Relaxed surfaces of Bi2CaTe4 (R-3m)

Miller indices refer to the conventional cell with roughly a = 4.4 Å, c = 42.3 Å. A slab's termination, or an adsorbate's site, needn't be the most stable one. Unless it was free, the lattice is the bulk crystal's, which may come from another functional.

A (0001) slab (2 Bi, 1 Ca and 4 Te atoms), relaxed in r2SCAN+rVV10:
7
Lattice="4.4225 0 0 -2.2112 3.83 0 0 0 26.2178" pbc="T T F"
Te 0 0 7.526
Bi 0 2.553 9.194
Te 2.211 1.277 11.266
Ca 0 0 13.109
Te 0 2.553 14.952
Bi 2.211 1.277 17.024
Te 0 0 18.692

A (10-17) slab (8 Bi, 4 Ca and 16 Te atoms), relaxed in r2SCAN+rVV10:
28
Lattice="4.4225 0 0 -2.2112 16.8046 0 0 0 25.2826" pbc="T T F"
Te 2.177 14.577 7.375
Te -0.013 2.418 7.547
Bi -0.029 16.491 7.612
Te -0.001 6.854 7.715
Ca 2.203 4.597 7.811
Bi 2.21 9.249 8.245
Te 0.009 11.358 8.164
Bi -0.019 2.012 10.552
Te -0.024 16.716 10.577
Ca -0.004 6.649 10.814
Te 2.203 4.443 10.932
Te 2.213 8.894 11.155
Bi 0.011 11.57 11.205
Te 2.227 13.551 11.432
Te -0.016 1.727 13.851
Bi 2.2 3.708 14.078
Te -0.002 6.385 14.128
Te 0.009 10.836 14.351
Ca 2.216 8.629 14.469
Bi 2.23 13.267 14.731
Te 0.024 15.367 14.706
Bi 0.001 6.03 17.038
Te 2.203 3.921 17.119
Ca 0.008 10.682 17.471
Te 2.212 8.424 17.567
Te 2.224 12.86 17.735
Bi 0.029 15.592 17.671
Te 0.034 0.701 17.908

A (10-14) slab (8 Bi, 4 Ca and 16 Te atoms), relaxed in r2SCAN+rVV10:
28
Lattice="4.4225 0 0 0 15.1198 0 0 0 29.2626" pbc="T T F"
Te 0 4.61 7.443
Bi 2.211 6.44 8.044
Te 0 9.136 8.55
Ca 2.211 11.21 9.263
Te 0 13.448 9.648
Bi 2.211 0.561 10.646
Te 0 2.648 11.027
Te 2.211 6.047 10.988
Bi 0 8.109 11.399
Te 2.211 10.413 12.28
Ca 0 12.586 12.631
Te 2.211 14.713 13.424
Bi 0 2.173 14.025
Te 0 7.168 14.594
Te 2.211 4.071 14.668
Bi 2.211 9.066 15.237
Te 0 11.646 15.838
Ca 2.211 13.773 16.632
Te 0 0.826 16.982
Bi 2.211 3.13 17.864
Te 2.211 8.591 18.235
Te 0 5.192 18.274
Bi 0 10.678 18.616
Te 2.211 12.911 19.614
Ca 0 0.029 20
Te 2.211 2.103 20.713
Bi 0 4.799 21.219
Te 2.211 6.63 21.82

A (2 1 -3 10) slab (16 Bi, 8 Ca and 32 Te atoms), relaxed in r2SCAN+rVV10:
56
Lattice="11.7007 0 0 1.6715 15.0271 0 0 0 25.4703" pbc="T T F"
Te 11.737 5.343 7.633
Te 6.564 1.444 7.672
Bi 9.379 3.732 7.907
Te 3.478 12.632 7.876
Ca 5.761 14.657 8.079
Te 9.944 8.82 8.381
Bi 12.218 10.618 8.428
Te 7.491 5.7 8.981
Te 2.447 1.945 9.139
Bi 5.144 3.611 9.225
Te 10.917 13.082 9.263
Ca 1.826 14.835 9.263
Te 5.809 9.226 9.611
Bi 8.263 10.755 9.711
Te 3.386 6.227 10.333
Ca 7.48 0.452 10.43
Te 10.056 2.264 10.377
Bi 0.88 4.651 10.366
Bi 4.224 11.501 10.64
Te 6.681 13.615 10.834
Te 1.654 9.781 11.029
Bi 8.496 5.097 11.815
Te 10.908 6.764 11.765
Te 5.885 2.745 11.949
Ca 3.264 0.931 11.991
Te 2.46 14.057 12.167
Bi 11.738 11.962 12.353
Te 9.177 10.161 12.514
Te 6.703 7.19 12.956
Bi 4.142 5.39 13.117
Te 1.719 3.294 13.304
Ca 10.944 1.393 13.479
Te 9.994 14.606 13.522
Te 4.972 10.587 13.705
Bi 7.384 12.255 13.655
Te 2.525 7.57 14.442
Te 9.198 3.737 14.636
Bi 11.655 5.85 14.83
Ca 6.728 1.872 15.041
Te 4.152 0.06 15.093
Te 12.494 11.124 15.138
Bi 3.299 12.7 15.105
Bi 7.617 6.597 15.759
Te 10.071 8.125 15.86
Ca 2.352 2.517 16.207
Te 4.963 4.27 16.208
Bi 10.736 13.74 16.245
Te 0.06 0.379 16.331
Te 8.389 11.651 16.489
Bi 3.662 6.733 17.042
Te 5.935 8.531 17.089
Ca 10.118 2.694 17.391
Te 0.701 4.719 17.594
Bi 6.501 13.619 17.564
Te 7.644 0.881 17.799
Te 4.143 12.008 17.837

A (21-34) slab (16 Bi, 8 Ca and 32 Te atoms), relaxed in r2SCAN+rVV10:
56
Lattice="11.7007 0 0 -1.6715 14.3617 0 0 0 26.4252" pbc="T T F"
Te 3.285 8.055 7.543
Te 8.507 11.827 7.807
Bi 5.575 9.807 7.971
Te 3.223 1.301 8.286
Ca -0.916 13.802 8.354
Bi 6.022 3.506 8.947
Te -0.852 8.15 8.91
Te 8.354 5.193 8.967
Bi 1.578 9.671 9.23
Te 4.225 12.078 9.172
Ca 6.845 13.755 9.559
Te 10.796 1.524 9.801
Bi 1.791 3.141 10.214
Bi 9.245 10.198 10.309
Te 4.133 5.24 10.363
Te 6.647 8.47 10.371
Ca 2.476 14.171 10.809
Te 0.001 12.26 10.865
Te 6.72 1.62 11.108
Bi 9.242 3.976 11.505
Te 0.059 5.514 11.795
Te 2.504 8.605 11.874
Bi 5.077 10.403 12.066
Te 7.493 12.468 12.278
Ca 11.628 0.011 12.424
Te 2.554 1.778 12.719
Bi 5.15 4.123 13.006
Te 7.558 5.795 13.247
Te 9.993 8.761 13.178
Bi 0.701 10.433 13.419
Te 3.296 12.779 13.706
Ca 7.595 0.184 14.001
Te 10.058 2.088 14.147
Bi 0.773 4.154 14.359
Te 3.346 5.951 14.551
Te 5.792 9.042 14.63
Bi 8.309 10.58 14.921
Te -0.869 12.936 15.317
Ca 3.375 0.385 15.616
Te 5.85 2.296 15.56
Bi 8.306 4.358 16.116
Te 10.904 6.086 16.054
Te 1.718 9.316 16.062
Bi 4.059 11.415 16.211
Te 6.755 13.032 16.624
Ca 10.706 0.801 16.866
Bi 4.272 4.885 17.195
Te 1.626 2.479 17.253
Te 6.703 6.406 17.515
Te 9.197 9.363 17.458
Bi -0.171 11.05 17.478
Ca 6.766 0.755 18.072
Te 2.628 13.255 18.139
Bi 0.275 4.749 18.454
Te 9.044 2.729 18.618
Te 2.565 6.501 18.882

A (21-37) slab (16 Bi, 8 Ca and 32 Te atoms), relaxed in r2SCAN+rVV10:
56
Lattice="11.7007 0 0 -5.8504 14.6267 0 0 0 25.1103" pbc="T T F"
Te 5.162 10.693 7.383
Te -1.787 14.523 7.537
Te -0.034 6.812 7.577
Bi 2.218 8.667 7.747
Ca -4.256 12.68 7.786
Te 9.234 3.829 7.872
Bi 6.898 2.16 7.971
Te 0.863 11.03 8.737
Te 7.479 7.12 8.851
Te -0.063 0.26 9.034
Ca 3.491 12.748 8.961
Bi -1.765 8.587 9.076
Te 4.98 4.004 9.194
Bi 2.638 1.905 9.267
Bi 5.929 9.327 10.039
Te 3.341 7.601 10.249
Ca -0.851 13.286 10.194
Te 7.564 0.485 10.306
Te -3.312 11.388 10.435
Bi 10.082 2.859 10.521
Te 0.889 4.438 10.656
Te -0.843 7.796 11.834
Bi 1.716 9.637 11.8
Te 4.119 11.735 11.794
Ca -5.088 13.618 11.781
Te 3.383 0.803 11.901
Bi 5.991 3.169 11.974
Te 8.403 4.825 12.092
Te 6.641 8.13 13.018
Bi -2.648 9.786 13.137
Te -0.04 12.152 13.209
Te 10.925 1.22 13.316
Bi 1.627 3.318 13.31
Te 4.186 5.159 13.276
Ca 2.581 13.964 13.329
Te 2.454 8.517 14.454
Bi 4.962 10.096 14.59
Te 6.655 1.567 14.676
Te -4.221 12.471 14.805
Te 0.002 5.355 14.861
Ca -1.656 14.296 14.917
Bi 9.114 3.628 15.071
Bi 0.705 11.05 15.844
Te -1.637 8.951 15.916
Bi 5.108 4.368 16.034
Ca 11.553 0.208 16.149
Te 3.406 12.695 16.076
Te 7.564 5.835 16.26
Te 2.48 1.925 16.373
Bi -3.555 10.795 17.14
Te 5.81 9.126 17.238
Ca 7.599 0.275 17.324
Bi 1.126 4.288 17.363
Te 3.377 6.143 17.533
Te -0.72 13.059 17.573
Te 9.882 2.263 17.727

A (21-31) slab (16 Bi, 8 Ca and 32 Te atoms), relaxed in r2SCAN+rVV10 with the first 24 atoms held:
56
Lattice="11.7007 0 0 2.5073 14.2395 0 0 0 27.6614" pbc="T T F"
Te 3.343 5.694 11.471
Ca 3.343 0.098 11.661
Te 5.85 8.742 11.85
Te 5.85 1.971 12.08
Bi 8.358 10.437 12.276
Bi 8.358 4.048 12.492
Te 10.865 12.514 12.688
Te 10.865 5.743 12.918
Ca 10.865 0.147 13.107
Te 1.672 8.791 13.297
Te 1.672 2.02 13.527
Bi 4.179 10.486 13.722
Bi 4.179 4.097 13.939
Te 6.686 12.563 14.135
Te 6.686 5.792 14.364
Ca 6.686 0.196 14.554
Te 9.193 8.84 14.744
Te 9.193 2.069 14.973
Bi 11.701 10.535 15.169
Bi 11.701 4.146 15.386
Te 2.507 12.612 15.582
Te 2.507 5.841 15.811
Ca 2.507 0.245 16.001
Te 5.015 8.889 16.191
Te 6.671 8.689 7.539
Bi 8.946 10.392 8.181
Te 11.86 12.386 8.265
Te 2.496 8.63 8.907
Ca 14.188 14.226 8.988
Te 2.466 1.797 9.204
Bi 4.928 10.107 9.365
Te 7.573 12.476 9.685
Bi 5.182 3.993 9.953
Te 7.543 5.597 10.101
Ca 10.199 14.126 10.178
Te 10.037 8.753 10.383
Te 10.022 1.921 10.623
Bi 12.613 10.462 10.607
Bi 0.966 3.615 11.13
Te 3.393 12.47 11.35
Te 4.964 2.113 16.311
Bi 7.392 10.968 16.532
Te 10.036 12.662 17.039
Bi 7.445 4.121 17.055
Te 10.021 5.83 17.278
Ca 9.859 0.457 17.484
Te 12.516 8.986 17.561
Bi 3.175 10.59 17.709
Te 0.785 2.107 17.977
Bi 3.43 4.476 18.296
Te 5.892 12.786 18.458
Ca 5.871 0.357 18.673
Te 5.862 5.953 18.754
Te 8.199 2.197 19.396
Bi 11.112 4.191 19.48
Te 1.686 5.894 20.122

A (11-29) slab (12 Bi, 6 Ca and 24 Te atoms), relaxed in r2SCAN+rVV10:
42
Lattice="7.6599 0 0 -1.2767 15.7015 0 0 0 29.7719" pbc="T T F"
Te 2.564 2.206 7.599
Bi 4.878 3.633 8.47
Te 0.108 5.735 8.979
Te 6.369 1.375 9.539
Bi 1.169 3.092 10.042
Ca 2.561 7.311 9.955
Te 5.013 9.075 10.557
Te 3.862 4.721 11.047
Te 2.556 0.396 11.477
Ca 6.396 6.502 11.674
Bi 0.252 10.792 11.829
Te 2.605 12.391 12.323
Bi 5.077 1.766 12.368
Te 1.273 8.116 12.647
Te 0.014 3.826 13.069
Bi 3.964 9.948 13.252
Te 5.128 15.101 13.475
Bi 1.241 0.961 14.027
Ca 2.557 5.38 13.993
Te 6.441 11.414 14.266
Te 5.088 7.096 14.611
Te 3.848 2.821 15.161
Te 1.219 14.203 15.506
Bi 0.035 8.955 15.745
Ca 6.379 4.536 15.779
Te 2.532 10.516 16.297
Bi 3.696 15.67 16.52
Te 1.262 6.091 16.703
Te 0.003 1.8 17.124
Bi 3.86 8.151 17.404
Te 5.055 13.227 17.449
Bi -0.252 14.826 17.943
Ca 2.541 3.414 18.098
Te 6.381 9.52 18.295
Te 5.075 5.195 18.724
Te 3.924 0.841 19.215
Bi 0.108 6.824 19.73
Ca 6.376 2.605 19.816
Te 2.567 8.541 20.233
Te 1.169 4.181 20.793
Bi 4.059 6.283 21.302
Te 6.372 7.71 22.173
